Relaxed structures from a DFT study of these cases:
- tricarbonyl(1,3-cyclohexadiene)ruthenium adsorbed on hydroxylated monoclinic ZrO2(-111), with 4.5 bridging OH per nm²
- the reaction Ru(chd)(CO)3 → RuC9H8O3* (in which its C bonds to the surface's O; Ru(chd)(CO)3 = tricarbonyl(1,3-cyclohexadiene)ruthenium) on hydroxylated monoclinic ZrO2(-111), with 4.5 bridging OH per nm²
- the reaction Ru(chd)(CO)3 → Ru(chd)(CO)2* + CO (Ru(chd)(CO)3 = tricarbonyl(1,3-cyclohexadiene)ruthenium) on hydroxylated monoclinic ZrO2(-111), with 4.5 bridging OH per nm²
- the reaction O-H* + Ru(chd)(CO)3 → O-Ru(CO)3(chd·H)* (Ru(chd)(CO)3 = tricarbonyl(1,3-cyclohexadiene)ruthenium) on hydroxylated monoclinic ZrO2(-111), with 4.5 bridging OH per nm²

They can include metastable forms and reference structures, such as a clean host or a free molecule. Learned potentials proposed many of the starting structures, and made any amorphous part.

A slab (C9H20O81RuZr36), relaxed in r2SCAN+rVV10 with the first 45 atoms held:
147
Lattice="11.9703 0 0 -4.9808 11.1149 0 0 0 32.5" pbc="T T F"
H 0.136 2.003 6.001
H 6.455 5.707 6.001
H 0.808 9.414 6
H 7.439 2.71 6.131
H 1.79 6.416 6.131
H -3.862 10.115 6.135
O -0.314 2.757 6.399
O 6.005 6.461 6.4
O 0.357 10.167 6.4
O 7.946 3.331 6.665
O 2.297 7.037 6.664
O -3.355 10.739 6.665
O 10.665 0.424 7.316
O 5.014 4.129 7.315
O -0.636 7.834 7.316
O 4.15 0.677 7.63
O 8.146 0.699 7.563
Zr 9.684 2.355 7.648
O -1.501 4.382 7.631
O 2.496 4.404 7.561
Zr 4.033 6.059 7.648
O -3.154 8.109 7.562
O 4.819 8.087 7.63
Zr -1.617 9.764 7.648
Zr 3.741 2.632 8.046
Zr -1.91 6.337 8.046
Zr 4.411 10.042 8.046
Zr 6.226 0.108 8.101
Zr 0.575 3.813 8.1
Zr 6.894 7.518 8.101
O 1.75 2.014 8.175
O 8.07 5.719 8.178
O 2.42 9.424 8.178
Zr 0.501 0.4 8.405
Zr 6.821 4.106 8.405
Zr 1.17 7.811 8.405
O 5.89 2.14 8.743
O 0.24 5.845 8.743
O 6.559 9.55 8.743
O -0.659 2.231 9.026
O 5.661 5.936 9.027
O 0.01 9.641 9.027
O 8.57 3.07 9.241
O 2.919 6.775 9.241
O -2.731 10.48 9.24
O 3.797 3.014 9.99
O -1.853 6.716 9.988
O 4.468 10.424 9.987
O 6.683 0.198 10.318
O 1.037 3.901 10.32
O 7.355 7.605 10.316
O 0.242 0.315 10.546
O 6.561 4.02 10.546
O 0.911 7.724 10.546
Zr 5.559 2.033 10.848
Zr -0.088 5.735 10.844
Zr 6.232 9.44 10.845
O 4.244 0.464 11.013
O -1.403 4.168 11.011
O 4.915 7.874 11.007
Zr -0.282 2.341 11.172
Zr 6.037 6.045 11.169
Zr 0.385 9.751 11.169
Zr 8.62 3.556 11.261
Zr 2.97 7.265 11.259
Zr -2.682 10.965 11.263
O 9.743 1.726 11.42
O 4.092 5.433 11.421
O -1.56 9.134 11.418
Zr 8.424 0.16 11.582
Zr 2.779 3.861 11.591
Zr -2.876 7.568 11.585
O 1.775 1.874 11.887
O 8.098 5.578 11.882
O 2.444 9.289 11.878
O 7.304 1.997 12.11
O 1.655 5.7 12.114
O -4 9.402 12.111
O 4.536 2.878 12.448
O -1.109 6.585 12.442
O 5.207 10.289 12.44
O -0.23 2.832 13.2
O 6.106 6.555 13.192
O 0.44 10.24 13.196
O 8.998 3.662 13.396
O 3.343 7.383 13.392
O -2.309 11.063 13.395
O 8.096 0.051 13.685
O 2.439 3.749 13.698
O -3.203 7.456 13.69
Zr 1.524 1.775 14.025
Zr 7.852 5.484 14.019
Zr 2.194 9.196 14.021
O 6.586 3.885 14.24
O 0.265 0.175 14.258
Zr 7.761 2.088 14.32
Zr 2.113 5.794 14.31
O 0.939 7.588 14.254
Zr -3.537 9.49 14.328
Zr 4.593 3.26 14.397
Zr -1.049 6.965 14.382
Zr 5.266 10.674 14.379
O 4.187 5.243 14.742
O 5.842 1.484 14.837
O 9.833 1.516 14.802
Zr -1.349 3.539 14.793
Zr 4.974 7.261 14.771
O -1.462 8.923 14.798
Zr -0.682 10.948 14.788
O 0.195 5.198 14.868
O 6.507 8.899 14.859
O 3.32 1.75 15.112
O -2.327 5.466 15.118
O 3.99 9.178 15.119
O 0.396 2.559 15.77
O 6.697 6.245 15.765
O 1.064 9.968 15.762
O 8.647 3.147 16.035
O 3.005 6.834 16.037
O -2.665 10.54 16.031
H 0.911 3.178 16.299
H 1.571 10.575 16.311
H 1.849 0.173 16.421
H 8.239 3.922 16.439
H 7.205 6.808 16.36
H 2.554 7.58 16.447
H 5.757 4.22 16.58
C 5.158 3.621 17.265
H 3.45 4.981 17.26
H 4.684 0.703 17.457
C 3.868 4.066 17.669
H 6.725 2.265 17.823
C 5.683 2.512 18.009
H 2.619 1.411 18.133
C 4.78 1.35 18.343
C 3.392 1.828 18.79
C 3.298 3.337 18.76
O 8.075 5.383 18.99
H 5.246 0.73 19.112
H 2.399 3.757 19.201
C 7.019 4.973 19.174
Ru 5.264 4.243 19.344
H 3.165 1.47 19.795
C 4.53 5.884 20.01
O 4.059 6.853 20.395
C 5.444 3.284 20.988
O 5.527 2.645 21.934

A slab (C9H20O81RuZr36), relaxed in r2SCAN+rVV10 with the first 45 atoms held:
147
Lattice="11.9703 0 0 -4.9808 11.1149 0 0 0 32.5" pbc="T T F"
H 0.136 2.003 6.001
H 6.455 5.707 6.001
H 0.808 9.414 6
H 7.439 2.71 6.131
H 1.79 6.416 6.131
H -3.862 10.115 6.135
O -0.314 2.757 6.399
O 6.005 6.461 6.4
O 0.357 10.167 6.4
O 7.946 3.331 6.665
O 2.297 7.037 6.664
O -3.355 10.739 6.665
O 10.665 0.424 7.316
O 5.014 4.129 7.315
O -0.636 7.834 7.316
O 4.15 0.677 7.63
O 8.146 0.699 7.563
Zr 9.684 2.355 7.648
O -1.501 4.382 7.631
O 2.496 4.404 7.561
Zr 4.033 6.059 7.648
O -3.154 8.109 7.562
O 4.819 8.087 7.63
Zr -1.617 9.764 7.648
Zr 3.741 2.632 8.046
Zr -1.91 6.337 8.046
Zr 4.411 10.042 8.046
Zr 6.226 0.108 8.101
Zr 0.575 3.813 8.1
Zr 6.894 7.518 8.101
O 1.75 2.014 8.175
O 8.07 5.719 8.178
O 2.42 9.424 8.178
Zr 0.501 0.4 8.405
Zr 6.821 4.106 8.405
Zr 1.17 7.811 8.405
O 5.89 2.14 8.743
O 0.24 5.845 8.743
O 6.559 9.55 8.743
O -0.659 2.231 9.026
O 5.661 5.936 9.027
O 0.01 9.641 9.027
O 8.57 3.07 9.241
O 2.919 6.775 9.241
O -2.731 10.48 9.24
O 3.789 3.016 9.981
O -1.859 6.714 9.987
O 4.468 10.426 9.982
O 6.681 0.177 10.327
O 1.037 3.897 10.318
O 7.346 7.596 10.305
O 6.565 4.026 10.536
O 0.253 0.328 10.553
O 0.912 7.723 10.553
Zr 5.555 2.03 10.836
Zr -0.081 5.734 10.85
Zr 6.229 9.439 10.832
O 4.253 0.452 11.036
O -1.408 4.176 11.011
O 4.911 7.876 11.04
Zr 6.039 6.041 11.145
Zr -0.276 2.351 11.169
Zr 0.383 9.74 11.199
Zr 8.619 3.564 11.255
Zr 2.957 7.24 11.291
Zr -2.677 10.967 11.273
O 9.744 1.732 11.43
O 4.097 5.436 11.408
O -1.567 9.13 11.409
Zr 8.418 0.162 11.569
Zr 2.791 3.88 11.603
Zr -2.882 7.566 11.572
O 1.793 1.896 11.921
O 8.081 5.584 11.897
O 2.453 9.258 11.92
O 7.304 2.008 12.093
O 1.63 5.688 12.127
O -4.01 9.393 12.089
O 4.548 2.887 12.394
O -1.119 6.61 12.44
O 5.204 10.297 12.417
O -0.21 2.877 13.183
O 6.074 6.523 13.19
O 0.421 10.152 13.251
O 8.974 3.679 13.398
O -2.31 11.009 13.397
O 3.345 7.272 13.467
O 8.096 0.073 13.659
O 2.626 3.871 13.74
O -3.229 7.462 13.688
Zr 1.492 1.784 14.032
Zr 7.819 5.481 14.043
Zr 2.176 9.165 14.059
O 0.262 0.209 14.207
Zr 7.783 2.084 14.305
O 6.566 3.871 14.26
Zr -3.517 9.508 14.302
Zr 5.251 10.748 14.33
Zr 4.669 3.056 14.388
Zr -1.105 6.962 14.381
O 0.931 7.537 14.383
Zr 2.002 5.74 14.498
Zr 5.09 7.479 14.699
O 5.853 1.42 14.77
O 9.842 1.558 14.755
Zr -1.368 3.562 14.792
O 0.078 5.184 14.772
O 6.492 8.973 14.78
O -1.491 8.907 14.854
Zr -0.701 10.877 14.911
O 3.303 1.669 15.04
O -2.378 5.48 15.136
O 3.997 9.27 15.079
O 0.374 2.602 15.728
O 6.55 6.281 15.723
O 1.095 9.93 15.744
O 3.415 6.768 15.866
O 8.633 3.11 16.029
O 4.294 4.281 16
O -2.767 10.518 16.028
H 0.938 3.25 16.199
O 2.162 4.542 16.447
H 6.313 5.639 16.405
H 1.783 0.154 16.453
H 8.174 3.783 16.544
H 1.49 10.319 16.527
C 3.294 4.078 16.841
H 3.462 6.424 16.762
O 4.542 0.484 17.274
C 4.199 1.485 17.79
H 0.844 2.762 18.23
O 6.446 4.349 18.263
C 5.411 3.872 18.488
Ru 3.71 3.076 18.594
C 1.565 2.664 19.035
H 1.377 0.537 19.197
H 1.581 4.851 19.394
C 1.972 3.88 19.673
C 1.43 1.402 19.862
H 0.476 1.43 20.405
C 3.039 3.746 20.596
H 3.149 0.33 20.654
C 2.6 1.254 20.847
C 3.554 2.426 20.752
H 3.503 4.617 21.043
H 4.473 2.327 21.321
H 2.223 1.178 21.875

A slab (C9H20O81RuZr36), relaxed in r2SCAN+rVV10 with the first 45 atoms held:
147
Lattice="11.9703 0 0 -4.9808 11.1149 0 0 0 32.5" pbc="T T F"
H 0.136 2.003 6.001
H 6.455 5.707 6.001
H 0.808 9.414 6
H 7.439 2.71 6.131
H 1.79 6.416 6.131
H -3.862 10.115 6.135
O -0.314 2.757 6.399
O 6.005 6.461 6.4
O 0.357 10.167 6.4
O 7.946 3.331 6.665
O 2.297 7.037 6.664
O -3.355 10.739 6.665
O 10.665 0.424 7.316
O 5.014 4.129 7.315
O -0.636 7.834 7.316
O 4.15 0.677 7.63
O 8.146 0.699 7.563
Zr 9.684 2.355 7.648
O -1.501 4.382 7.631
O 2.496 4.404 7.561
Zr 4.033 6.059 7.648
O -3.154 8.109 7.562
O 4.819 8.087 7.63
Zr -1.617 9.764 7.648
Zr 3.741 2.632 8.046
Zr -1.91 6.337 8.046
Zr 4.411 10.042 8.046
Zr 6.226 0.108 8.101
Zr 0.575 3.813 8.1
Zr 6.894 7.518 8.101
O 1.75 2.014 8.175
O 8.07 5.719 8.178
O 2.42 9.424 8.178
Zr 0.501 0.4 8.405
Zr 6.821 4.106 8.405
Zr 1.17 7.811 8.405
O 5.89 2.14 8.743
O 0.24 5.845 8.743
O 6.559 9.55 8.743
O -0.659 2.231 9.026
O 5.661 5.936 9.027
O 0.01 9.641 9.027
O 8.57 3.07 9.241
O 2.919 6.775 9.241
O -2.731 10.48 9.24
O 3.798 3.014 9.987
O -1.853 6.722 9.984
O 4.467 10.421 9.99
O 6.687 0.195 10.318
O 1.034 3.898 10.313
O 7.353 7.61 10.321
O 0.243 0.316 10.544
O 6.56 4.019 10.547
O 0.912 7.727 10.547
Zr 5.563 2.031 10.846
Zr -0.089 5.735 10.84
Zr 6.23 9.443 10.847
O 4.246 0.464 11.008
O -1.406 4.168 11.007
O 4.917 7.875 11.017
Zr -0.284 2.34 11.163
Zr 6.034 6.049 11.182
Zr 0.389 9.75 11.171
Zr 8.617 3.555 11.26
Zr 2.97 7.262 11.267
Zr -2.679 10.968 11.26
O 9.742 1.726 11.416
O 4.093 5.43 11.423
O -1.558 9.137 11.422
Zr 8.426 0.16 11.587
Zr 2.776 3.864 11.579
Zr -2.878 7.571 11.58
O 1.776 1.876 11.882
O 8.094 5.58 11.878
O 2.451 9.285 11.886
O 7.303 1.991 12.113
O 1.652 5.697 12.1
O -3.999 9.412 12.117
O 4.536 2.879 12.441
O -1.123 6.575 12.43
O 5.22 10.306 12.445
O -0.226 2.835 13.19
O 6.085 6.536 13.216
O 0.447 10.257 13.193
O 8.999 3.651 13.395
O 3.359 7.359 13.406
O -2.309 11.075 13.397
O 8.104 0.053 13.693
O 2.451 3.76 13.685
O -3.207 7.459 13.681
Zr 1.534 1.786 14.017
Zr 7.85 5.484 14.015
Zr 2.198 9.186 14.024
O 6.59 3.873 14.234
O 0.927 7.586 14.194
O 0.276 0.19 14.305
Zr 7.761 2.079 14.334
Zr 2.109 5.793 14.315
Zr -3.53 9.497 14.325
Zr 4.602 3.267 14.38
Zr -1.054 6.969 14.364
Zr 5.268 10.666 14.388
O 9.845 1.516 14.835
Zr -1.345 3.552 14.768
O 4.184 5.222 14.838
Zr 4.971 7.236 14.84
O -1.468 8.923 14.781
Zr -0.672 10.955 14.786
O 5.841 1.495 14.869
O 0.188 5.204 14.857
O 6.518 8.91 14.863
O 3.324 1.768 15.117
O -2.323 5.466 15.109
O 3.989 9.172 15.11
O 6.749 6.221 15.739
O 1.042 9.94 15.743
O 0.414 2.607 15.752
O 8.632 3.148 16.046
O 2.907 6.842 16.022
O -2.607 10.55 16.045
H 0.922 3.269 16.233
H 1.969 0.218 16.434
H 8.167 3.907 16.419
H 7.22 6.785 16.36
H 2.435 7.583 16.417
H 1.51 10.476 16.393
H 11.803 0.331 16.769
O 5.249 7.88 17.418
H 9.975 1.935 17.486
C 11.603 0.514 17.818
C 5.151 8.902 17.946
C 10.604 1.436 18.217
O 2.099 11.045 18.294
C 3.203 10.816 18.518
H -4.066 10.091 18.582
Ru 5.052 10.537 18.891
C -4.72 10.904 18.882
C 10.382 1.513 19.625
H 9.515 2.082 19.945
H 1.619 1.042 19.952
C 0.671 0.525 20.139
C -0.411 1.525 20.576
H -0.002 2.542 20.612
C 4.966 9.843 20.672
H -4.111 10.917 20.932
H 11.211 1.302 21.586
O 4.959 9.475 21.756

A slab (C9H20O81RuZr36), relaxed in r2SCAN+rVV10 with the first 45 atoms held:
147
Lattice="11.9703 0 0 -4.9808 11.1149 0 0 0 32.5" pbc="T T F"
H 0.136 2.003 6.001
H 6.455 5.707 6.001
H 0.808 9.414 6
H 7.439 2.71 6.131
H 1.79 6.416 6.131
H -3.862 10.115 6.135
O -0.314 2.757 6.399
O 6.005 6.461 6.4
O 0.357 10.167 6.4
O 7.946 3.331 6.665
O 2.297 7.037 6.664
O -3.355 10.739 6.665
O 10.665 0.424 7.316
O 5.014 4.129 7.315
O -0.636 7.834 7.316
O 4.15 0.677 7.63
O 8.146 0.699 7.563
Zr 9.684 2.355 7.648
O -1.501 4.382 7.631
O 2.496 4.404 7.561
Zr 4.033 6.059 7.648
O -3.154 8.109 7.562
O 4.819 8.087 7.63
Zr -1.617 9.764 7.648
Zr 3.741 2.632 8.046
Zr -1.91 6.337 8.046
Zr 4.411 10.042 8.046
Zr 6.226 0.108 8.101
Zr 0.575 3.813 8.1
Zr 6.894 7.518 8.101
O 1.75 2.014 8.175
O 8.07 5.719 8.178
O 2.42 9.424 8.178
Zr 0.501 0.4 8.405
Zr 6.821 4.106 8.405
Zr 1.17 7.811 8.405
O 5.89 2.14 8.743
O 0.24 5.845 8.743
O 6.559 9.55 8.743
O -0.659 2.231 9.026
O 5.661 5.936 9.027
O 0.01 9.641 9.027
O 8.57 3.07 9.241
O 2.919 6.775 9.241
O -2.731 10.48 9.24
O 3.796 3.013 9.992
O -1.852 6.717 9.988
O 4.469 10.425 9.989
O 6.684 0.198 10.319
O 1.039 3.9 10.321
O 7.355 7.607 10.316
O 0.243 0.315 10.546
O 6.561 4.021 10.546
O 0.911 7.723 10.546
Zr -0.086 5.734 10.844
Zr 6.231 9.441 10.847
Zr 5.555 2.035 10.853
O 4.244 0.464 11.014
O -1.403 4.169 11.006
O 4.915 7.875 11.008
Zr -0.281 2.342 11.17
Zr 6.037 6.046 11.169
Zr 0.388 9.749 11.163
Zr 8.621 3.559 11.258
Zr 2.97 7.261 11.26
Zr -2.682 10.964 11.261
O 9.745 1.727 11.42
O 4.092 5.432 11.419
O -1.56 9.135 11.417
Zr 8.428 0.159 11.583
Zr 2.782 3.861 11.598
Zr -2.876 7.569 11.584
O 1.778 1.873 11.889
O 8.097 5.582 11.881
O 2.447 9.286 11.877
O 7.308 1.996 12.106
O 1.653 5.697 12.117
O -4.001 9.403 12.113
O -1.109 6.586 12.442
O 5.212 10.291 12.448
O 4.539 2.883 12.458
O -0.223 2.844 13.193
O 6.1 6.552 13.191
O 0.441 10.232 13.186
O 8.997 3.67 13.389
O 3.338 7.374 13.391
O -2.311 11.062 13.397
O 8.097 0.045 13.687
O 2.441 3.75 13.707
O -3.203 7.46 13.69
Zr 1.527 1.78 14.024
Zr 7.844 5.486 14.02
Zr 2.198 9.189 14.016
O 6.587 3.881 14.241
O 0.265 0.181 14.264
Zr 7.763 2.085 14.304
Zr 2.114 5.794 14.323
O 0.936 7.59 14.265
Zr -3.541 9.492 14.331
Zr 4.6 3.267 14.418
Zr -1.052 6.965 14.38
Zr 5.264 10.675 14.389
O 5.848 1.46 14.809
O 9.838 1.53 14.774
Zr -1.353 3.542 14.781
O 4.185 5.24 14.758
Zr 4.969 7.249 14.781
O -1.468 8.924 14.816
Zr -0.677 10.95 14.763
O 0.191 5.2 14.874
O 6.512 8.905 14.875
O 3.324 1.747 15.117
O -2.33 5.468 15.118
O 3.992 9.167 15.11
O 0.391 2.566 15.768
O 6.709 6.266 15.761
O 1.053 9.964 15.761
O 8.624 3.139 16.027
O 3.006 6.842 16.034
O -2.679 10.548 16.049
H 0.899 3.224 16.255
H 7.218 6.897 16.28
H 1.531 10.644 16.252
H 1.819 0.191 16.4
H 8.169 3.899 16.407
H 2.559 7.605 16.417
O 5.18 3.321 16.967
O 8.816 0.341 17.509
C 5.598 2.476 17.635
H -1.245 10.947 17.938
C 7.83 0.704 17.967
H 0.782 9.463 18.253
C -0.62 11.028 18.822
Ru 6.185 1.15 18.858
C 0.499 10.182 19.013
H 3.449 1.687 19.616
C 4.198 0.928 19.823
C 6.901 2.315 20.19
C 1.285 10.464 20.175
H 2.232 9.939 20.253
O 7.29 2.978 21.039
C 4.364 0.565 21.284
C 0.594 10.757 21.49
H 3.446 0.079 21.635
H 4.471 1.479 21.871
H 0.283 9.81 21.945
H 6.29 0.093 22.18

A slab (C9H20O81RuZr36), relaxed in r2SCAN+rVV10 with the first 45 atoms held:
147
Lattice="11.9703 0 0 -4.9808 11.1149 0 0 0 32.5" pbc="T T F"
H 0.136 2.003 6.001
H 6.455 5.707 6.001
H 0.808 9.414 6
H 7.439 2.71 6.131
H 1.79 6.416 6.131
H -3.862 10.115 6.135
O -0.314 2.757 6.399
O 6.005 6.461 6.4
O 0.357 10.167 6.4
O 7.946 3.331 6.665
O 2.297 7.037 6.664
O -3.355 10.739 6.665
O 10.665 0.424 7.316
O 5.014 4.129 7.315
O -0.636 7.834 7.316
O 4.15 0.677 7.63
O 8.146 0.699 7.563
Zr 9.684 2.355 7.648
O -1.501 4.382 7.631
O 2.496 4.404 7.561
Zr 4.033 6.059 7.648
O -3.154 8.109 7.562
O 4.819 8.087 7.63
Zr -1.617 9.764 7.648
Zr 3.741 2.632 8.046
Zr -1.91 6.337 8.046
Zr 4.411 10.042 8.046
Zr 6.226 0.108 8.101
Zr 0.575 3.813 8.1
Zr 6.894 7.518 8.101
O 1.75 2.014 8.175
O 8.07 5.719 8.178
O 2.42 9.424 8.178
Zr 0.501 0.4 8.405
Zr 6.821 4.106 8.405
Zr 1.17 7.811 8.405
O 5.89 2.14 8.743
O 0.24 5.845 8.743
O 6.559 9.55 8.743
O -0.659 2.231 9.026
O 5.661 5.936 9.027
O 0.01 9.641 9.027
O 8.57 3.07 9.241
O 2.919 6.775 9.241
O -2.731 10.48 9.24
O 3.798 3.012 9.988
O -1.853 6.719 9.987
O 4.466 10.423 9.99
O 6.688 0.196 10.321
O 1.035 3.9 10.316
O 7.353 7.607 10.317
O 0.241 0.315 10.546
O 6.562 4.019 10.546
O 0.911 7.725 10.546
Zr 5.563 2.03 10.844
Zr -0.088 5.735 10.845
Zr 6.228 9.442 10.848
O 4.247 0.464 11.01
O -1.405 4.169 11.008
O 4.914 7.873 11.014
Zr -0.284 2.341 11.171
Zr 6.037 6.045 11.169
Zr 0.387 9.75 11.17
Zr 8.62 3.559 11.261
Zr 2.968 7.26 11.263
Zr -2.68 10.966 11.259
O 9.742 1.727 11.421
O 4.092 5.43 11.417
O -1.558 9.136 11.419
Zr 8.429 0.157 11.592
Zr 2.775 3.865 11.584
Zr -2.876 7.569 11.583
O 1.78 1.875 11.879
O 8.095 5.583 11.882
O 2.445 9.283 11.887
O 7.305 1.995 12.115
O 1.65 5.697 12.111
O -3.997 9.405 12.109
O 4.542 2.88 12.441
O -1.112 6.586 12.441
O 5.206 10.288 12.448
O -0.217 2.848 13.192
O 6.092 6.536 13.196
O 0.44 10.242 13.198
O 8.996 3.675 13.395
O 3.338 7.356 13.395
O -2.301 11.072 13.393
O 8.091 0.044 13.7
O 2.449 3.753 13.688
O -3.205 7.46 13.686
Zr 1.532 1.781 14.014
Zr 7.845 5.489 14.024
Zr 2.194 9.185 14.023
O 0.268 0.179 14.235
Zr 7.767 2.088 14.318
O 6.591 3.883 14.259
Zr 2.113 5.786 14.33
O 0.934 7.585 14.262
Zr -3.539 9.497 14.317
Zr 4.603 3.259 14.38
Zr -1.054 6.967 14.381
Zr 5.266 10.669 14.396
O 9.844 1.532 14.75
Zr -1.347 3.554 14.782
O 4.189 5.218 14.798
Zr 4.97 7.241 14.785
O -1.47 8.927 14.806
O 6.517 8.895 14.848
Zr -0.68 10.949 14.788
O 5.845 1.493 14.869
O 0.187 5.194 14.857
O 3.325 1.761 15.116
O -2.332 5.473 15.12
O 3.994 9.156 15.105
O 0.39 2.538 15.752
O 6.709 6.27 15.767
O 1.061 9.972 15.764
O 8.659 3.121 16.036
O 2.992 6.836 16.036
O -2.66 10.563 16.035
H 0.871 3.121 16.348
H 7.219 6.893 16.296
H 1.564 10.602 16.292
H 1.901 0.231 16.41
H 2.523 7.577 16.438
H 8.215 3.867 16.456
H 11.333 0.519 16.559
H 8.991 0.992 17.305
C 5.866 11.027 17.324
H 3.254 9.611 17.415
C 9.509 0.165 17.785
H -4.298 9.95 17.917
C 6.621 10.125 18.117
C 3.675 10.135 18.282
O -0.859 3.636 18.371
H 4.483 8.154 18.681
C -0.879 2.556 18.763
H 2.836 10.533 18.856
C 4.497 9.155 19.132
Ru 11.005 0.738 19.332
C 5.934 9.613 19.263
H 6.537 9.06 19.976
H 4.061 9.045 20.126
C 0.664 0.854 20.332
C 9.747 0.904 20.762
O 1.64 0.893 20.93
O 8.952 0.946 21.585

A slab (C9H20O81RuZr36), relaxed in r2SCAN+rVV10 with the first 45 atoms held:
147
Lattice="11.9703 0 0 -4.9808 11.1149 0 0 0 32.5" pbc="T T F"
H 0.136 2.003 6.001
H 6.455 5.707 6.001
H 0.808 9.414 6
H 7.439 2.71 6.131
H 1.79 6.416 6.131
H -3.862 10.115 6.135
O -0.314 2.757 6.399
O 6.005 6.461 6.4
O 0.357 10.167 6.4
O 7.946 3.331 6.665
O 2.297 7.037 6.664
O -3.355 10.739 6.665
O 10.665 0.424 7.316
O 5.014 4.129 7.315
O -0.636 7.834 7.316
O 4.15 0.677 7.63
O 8.146 0.699 7.563
Zr 9.684 2.355 7.648
O -1.501 4.382 7.631
O 2.496 4.404 7.561
Zr 4.033 6.059 7.648
O -3.154 8.109 7.562
O 4.819 8.087 7.63
Zr -1.617 9.764 7.648
Zr 3.741 2.632 8.046
Zr -1.91 6.337 8.046
Zr 4.411 10.042 8.046
Zr 6.226 0.108 8.101
Zr 0.575 3.813 8.1
Zr 6.894 7.518 8.101
O 1.75 2.014 8.175
O 8.07 5.719 8.178
O 2.42 9.424 8.178
Zr 0.501 0.4 8.405
Zr 6.821 4.106 8.405
Zr 1.17 7.811 8.405
O 5.89 2.14 8.743
O 0.24 5.845 8.743
O 6.559 9.55 8.743
O -0.659 2.231 9.026
O 5.661 5.936 9.027
O 0.01 9.641 9.027
O 8.57 3.07 9.241
O 2.919 6.775 9.241
O -2.731 10.48 9.24
O 3.789 3.016 9.981
O -1.859 6.714 9.987
O 4.468 10.426 9.982
O 6.681 0.177 10.327
O 1.037 3.897 10.318
O 7.346 7.596 10.305
O 6.564 4.026 10.536
O 0.253 0.328 10.553
O 0.912 7.723 10.553
Zr 5.555 2.03 10.836
Zr -0.081 5.734 10.85
Zr 6.229 9.439 10.832
O 4.253 0.452 11.036
O -1.408 4.176 11.011
O 4.911 7.876 11.041
Zr 6.039 6.041 11.146
Zr -0.276 2.351 11.169
Zr 0.383 9.74 11.199
Zr 8.619 3.564 11.255
Zr 2.957 7.24 11.291
Zr -2.677 10.967 11.273
O 9.744 1.732 11.43
O 4.097 5.436 11.408
O -1.567 9.13 11.41
Zr 8.418 0.162 11.569
Zr 2.79 3.88 11.603
Zr -2.882 7.566 11.572
O 1.793 1.895 11.921
O 8.081 5.584 11.897
O 2.453 9.258 11.921
O 7.304 2.008 12.093
O 1.63 5.688 12.126
O -4.01 9.393 12.089
O 4.548 2.887 12.394
O -1.119 6.61 12.44
O 5.205 10.297 12.416
O -0.21 2.877 13.183
O 6.073 6.522 13.191
O 0.422 10.152 13.251
O 8.974 3.679 13.398
O -2.31 11.009 13.397
O 3.345 7.272 13.468
O 8.097 0.072 13.659
O 2.625 3.871 13.74
O -3.229 7.462 13.687
Zr 1.492 1.784 14.032
Zr 7.819 5.481 14.043
Zr 2.176 9.165 14.059
O 0.263 0.209 14.21
Zr 7.783 2.083 14.304
O 6.566 3.871 14.259
Zr -3.517 9.508 14.302
Zr 5.251 10.748 14.33
Zr 4.669 3.056 14.388
Zr -1.105 6.961 14.381
O 0.931 7.536 14.383
Zr 2.002 5.74 14.498
Zr 5.09 7.479 14.7
O 5.853 1.42 14.769
O 9.841 1.558 14.755
Zr -1.369 3.562 14.791
O 0.078 5.183 14.771
O 6.492 8.973 14.779
O -1.491 8.906 14.854
Zr -0.701 10.877 14.911
O 3.303 1.669 15.04
O -2.378 5.479 15.136
O 3.997 9.27 15.079
O 0.374 2.603 15.728
O 6.552 6.282 15.723
O 1.095 9.93 15.743
O 3.413 6.77 15.868
O 8.633 3.111 16.029
O 4.292 4.285 15.996
O -2.763 10.518 16.029
H 0.937 3.253 16.197
O 2.161 4.542 16.446
H 6.325 5.649 16.416
H 1.787 0.155 16.453
H 8.174 3.785 16.542
H 1.49 10.313 16.53
C 3.294 4.079 16.838
H 3.46 6.428 16.764
O 4.547 0.485 17.276
C 4.212 1.488 17.793
H 0.861 2.685 18.209
O 6.441 4.371 18.258
C 5.41 3.888 18.486
Ru 3.716 3.078 18.591
C 1.577 2.618 19.022
H 1.462 0.488 19.204
H 1.535 4.808 19.347
C 1.948 3.852 19.645
C 1.473 1.361 19.861
H 0.51 1.359 20.388
C 3.011 3.761 20.578
H 3.204 0.349 20.705
C 3.558 2.456 20.757
C 2.631 1.264 20.866
H 3.447 4.65 21.017
H 4.475 2.388 21.335
H 2.239 1.205 21.89
